Relaxed surfaces of Sr4Ru7P8 (P42/mmc)

Miller indices refer to the conventional cell with roughly a = 8.1 Å, c = 11.1 Å. A slab's termination, or an adsorbate's site, needn't be the most stable one. Unless it was free, the lattice is the bulk crystal's, which may come from another functional.

A (001) slab with H added as an adsorbate (1 H, 16 P, 14 Ru and 8 Sr atoms), relaxed in RPBE with the first 21 atoms held:
39
Lattice="8.1623 0 0 0 8.1623 0 0 0 26.7277" pbc="T T F"
Sr 4.081 2.063 6.787
Sr 0 6.292 6.899
P 2.033 4.109 8.037
P 6.129 4.109 8.037
P 2.064 0.031 8.132
P 6.098 0.031 8.132
Ru 2.034 2.073 9.25
Ru 6.128 2.073 9.25
Ru 4.081 4.12 9.233
Ru 0 4.061 9.319
Ru 2.061 6.146 9.252
Ru 6.101 6.146 9.252
Ru 4.081 8.154 9.263
P 0 1.951 10.296
P 0 6.168 10.307
P 4.081 2.083 10.395
P 4.081 6.121 10.432
Sr 1.973 0 12.114
Sr 6.189 0 12.114
Sr 2.046 4.081 12.114
Sr 6.117 4.081 12.114
P 3.975 2.119 13.817
P 3.982 6.031 13.837
P 0.047 2.041 13.885
P 0.06 6.137 13.889
Ru 6.088 2.086 14.834
Ru 6.111 6.048 14.839
Ru 4.05 0.012 14.877
Ru 0.008 4.087 14.96
Ru 2.023 2.021 15.084
Ru 4.037 4.065 15.09
Ru 2.019 6.104 15.098
P 6.215 8.146 15.656
P 6.119 4.059 16.17
P 2.11 8.147 16.169
P 1.998 4.06 16.303
Sr 7.818 1.533 17.541
Sr 4.629 6.594 17.659
H 6.234 8.148 18.838

A (001) slab with H added as an adsorbate (1 H, 16 P, 14 Ru and 8 Sr atoms), relaxed in RPBE with the first 21 atoms held:
39
Lattice="8.1623 0 0 0 8.1623 0 0 0 26.7277" pbc="T T F"
Sr 4.081 2.063 6.787
Sr 0 6.292 6.899
P 2.033 4.109 8.037
P 6.129 4.109 8.037
P 2.064 0.031 8.132
P 6.098 0.031 8.132
Ru 2.034 2.073 9.25
Ru 6.128 2.073 9.25
Ru 4.081 4.12 9.233
Ru 0 4.061 9.319
Ru 2.061 6.146 9.252
Ru 6.101 6.146 9.252
Ru 4.081 8.154 9.263
P 0 1.951 10.296
P 0 6.168 10.307
P 4.081 2.083 10.395
P 4.081 6.121 10.432
Sr 1.973 0 12.114
Sr 6.189 0 12.114
Sr 2.046 4.081 12.114
Sr 6.117 4.081 12.114
P 4.103 2.041 13.806
P 4.097 6.063 13.829
P 0.005 2.012 13.915
P 0.002 6.203 13.949
Ru 0.009 4.099 14.926
Ru 4.092 8.16 14.947
Ru 2.072 2.018 14.96
Ru 6.117 2.033 15.007
Ru 4.11 4.035 14.996
Ru 2.052 6.082 14.966
Ru 6.125 6.065 14.999
P 6.136 8.119 16.01
P 2.068 8.131 16.079
P 2.055 4.053 16.189
P 6.141 4.055 16.25
Sr 0.058 1.923 17.35
Sr 4.069 6.1 17.451
H 6.08 8.103 17.55

A (001) slab with H added as an adsorbate (1 H, 16 P, 14 Ru and 8 Sr atoms), relaxed in RPBE with the first 21 atoms held:
39
Lattice="8.1623 0 0 0 8.1623 0 0 0 26.7277" pbc="T T F"
Sr 4.081 2.063 6.787
Sr 0 6.292 6.899
P 2.033 4.109 8.037
P 6.129 4.109 8.037
P 2.064 0.031 8.132
P 6.098 0.031 8.132
Ru 2.034 2.073 9.25
Ru 6.128 2.073 9.25
Ru 4.081 4.12 9.233
Ru 0 4.061 9.319
Ru 2.061 6.146 9.252
Ru 6.101 6.146 9.252
Ru 4.081 8.154 9.263
P 0 1.951 10.296
P 0 6.168 10.307
P 4.081 2.083 10.395
P 4.081 6.121 10.432
Sr 1.973 0 12.114
Sr 6.189 0 12.114
Sr 2.046 4.081 12.114
Sr 6.117 4.081 12.114
P 4.106 2.027 13.792
P 4.101 6.103 13.813
P 8.156 1.967 13.935
P 8.152 6.154 13.906
Ru 0.014 4.07 14.914
Ru 2.046 6.079 14.921
Ru 2.077 2.02 14.955
Ru 6.1 2.007 15.004
Ru 4.115 4.061 14.958
Ru 6.146 6.106 15.042
Ru 4.086 8.161 14.982
H 7.188 7.002 16.025
P 2.029 8.116 16.048
P 6.138 4.049 16.207
P 2.061 4.06 16.15
P 5.99 0.057 16.285
Sr 0.042 1.907 17.345
Sr 4.014 6.077 17.456

A (001) slab with CH3 added as an adsorbate (1 C, 3 H, 16 P, 14 Ru and 8 Sr atoms), relaxed in RPBE with the first 21 atoms held:
42
Lattice="8.1623 0 0 0 8.1623 0 0 0 26.7277" pbc="T T F"
Sr 4.081 2.063 6.787
Sr 0 6.292 6.899
P 2.033 4.109 8.037
P 6.129 4.109 8.037
P 2.064 0.031 8.132
P 6.098 0.031 8.132
Ru 2.034 2.073 9.25
Ru 6.128 2.073 9.25
Ru 4.081 4.12 9.233
Ru 0 4.061 9.319
Ru 2.061 6.146 9.252
Ru 6.101 6.146 9.252
Ru 4.081 8.154 9.263
P 0 1.951 10.296
P 0 6.168 10.307
P 4.081 2.083 10.395
P 4.081 6.121 10.432
Sr 1.973 0 12.114
Sr 6.189 0 12.114
Sr 2.046 4.081 12.114
Sr 6.117 4.081 12.114
P 4.005 2.099 13.802
P 4.013 6.046 13.822
P 0.035 2.028 13.892
P 0.037 6.154 13.884
Ru 4.063 0.012 14.89
Ru 6.092 2.064 14.869
Ru 0.01 4.092 14.942
Ru 6.116 6.066 14.873
Ru 2.037 2.028 15.048
Ru 2.022 6.103 15.043
Ru 4.05 4.063 15.051
P 6.185 8.143 15.774
P 2.087 8.146 16.12
P 6.123 4.058 16.157
P 2.015 4.071 16.264
Sr 7.917 1.665 17.622
Sr 4.344 6.339 17.574
H 5.381 0.448 18.897
H 6.641 7.289 18.888
C 6.374 0.13 19.283
H 6.304 0.057 20.381

A (001) slab with CH3 added as an adsorbate (1 C, 3 H, 16 P, 14 Ru and 8 Sr atoms), relaxed in RPBE with the first 21 atoms held:
42
Lattice="8.1623 0 0 0 8.1623 0 0 0 26.7277" pbc="T T F"
Sr 4.081 2.063 6.787
Sr 0 6.292 6.899
P 2.033 4.109 8.037
P 6.129 4.109 8.037
P 2.064 0.031 8.132
P 6.098 0.031 8.132
Ru 2.034 2.073 9.25
Ru 6.128 2.073 9.25
Ru 4.081 4.12 9.233
Ru 0 4.061 9.319
Ru 2.061 6.146 9.252
Ru 6.101 6.146 9.252
Ru 4.081 8.154 9.263
P 0 1.951 10.296
P 0 6.168 10.307
P 4.081 2.083 10.395
P 4.081 6.121 10.432
Sr 1.973 0 12.114
Sr 6.189 0 12.114
Sr 2.046 4.081 12.114
Sr 6.117 4.081 12.114
P 4.078 2.052 13.799
P 4.079 6.082 13.842
P 0.003 1.995 13.884
P 0.003 6.184 13.895
Ru 0.001 4.091 14.898
Ru 4.081 0.007 14.962
Ru 2.052 2.021 14.96
Ru 6.111 2.022 14.951
Ru 4.08 4.051 15.005
Ru 2.029 6.104 14.984
Ru 6.134 6.103 14.978
P 2.05 8.146 16.065
P 6.119 8.146 16.051
P 2.024 4.055 16.169
P 6.138 4.054 16.162
Sr 8.157 1.877 17.396
Sr 4.096 6.121 17.781
C 4.242 6.666 20.315
H 4.05 7.741 20.515
H 5.246 6.46 20.736
H 3.526 6.11 20.953

A (001) slab with CH3 added as an adsorbate (1 C, 3 H, 16 P, 14 Ru and 8 Sr atoms), relaxed in RPBE with the first 21 atoms held:
42
Lattice="8.1623 0 0 0 8.1623 0 0 0 26.7277" pbc="T T F"
Sr 4.081 2.063 6.787
Sr 0 6.292 6.899
P 2.033 4.109 8.037
P 6.129 4.109 8.037
P 2.064 0.031 8.132
P 6.098 0.031 8.132
Ru 2.034 2.073 9.25
Ru 6.128 2.073 9.25
Ru 4.081 4.12 9.233
Ru 0 4.061 9.319
Ru 2.061 6.146 9.252
Ru 6.101 6.146 9.252
Ru 4.081 8.154 9.263
P 0 1.951 10.296
P 0 6.168 10.307
P 4.081 2.083 10.395
P 4.081 6.121 10.432
Sr 1.973 0 12.114
Sr 6.189 0 12.114
Sr 2.046 4.081 12.114
Sr 6.117 4.081 12.114
P 4.044 2.069 13.821
P 4.052 6.038 13.833
P 0.018 1.984 13.945
P 0.02 6.191 13.949
Ru 6.091 2.029 14.946
Ru 8.159 4.083 14.94
Ru 6.122 6.055 14.933
Ru 4.066 8.161 14.916
Ru 2.037 6.086 15.02
Ru 2.052 2.008 15.055
Ru 4.077 4.04 15.071
P 6.105 8.114 15.99
P 6.144 4.038 16.232
P 2.021 4.066 16.167
P 2.105 8.111 16.164
Sr 8.067 1.694 17.315
Sr 4.272 6.211 17.444
C 1.848 4.056 18.097
H 0.779 4.033 18.384
H 2.396 3.21 18.543
H 2.194 4.987 18.589

A (001) slab (16 P, 14 Ru and 8 Sr atoms), relaxed in RPBE with the first 21 atoms held:
38
Lattice="8.1623 0 0 0 8.1623 0 0 0 26.7277" pbc="T T F"
Sr 4.081 2.063 6.787
Sr 0 6.292 6.899
P 2.033 4.109 8.037
P 6.129 4.109 8.037
P 2.064 0.031 8.132
P 6.098 0.031 8.132
Ru 2.034 2.073 9.25
Ru 6.128 2.073 9.25
Ru 4.081 4.12 9.233
Ru 0 4.061 9.319
Ru 2.061 6.146 9.252
Ru 6.101 6.146 9.252
Ru 4.081 8.154 9.263
P 0 1.951 10.296
P 0 6.168 10.307
P 4.081 2.083 10.395
P 4.081 6.121 10.432
Sr 1.973 0 12.114
Sr 6.189 0 12.114
Sr 2.046 4.081 12.114
Sr 6.117 4.081 12.114
P 4.091 2.042 13.796
P 4.084 6.082 13.832
P 0.003 1.996 13.921
P 0.007 6.212 13.932
Ru 0.006 4.104 14.912
Ru 4.088 0.01 14.969
Ru 2.067 2.018 14.969
Ru 6.108 2.02 14.984
Ru 4.087 4.043 14.993
Ru 2.039 6.093 14.983
Ru 6.133 6.091 14.975
P 2.07 8.137 16.098
P 6.103 8.13 16.104
P 2.04 4.052 16.19
P 6.132 4.057 16.193
Sr 0.005 1.877 17.332
Sr 4.089 6.103 17.441
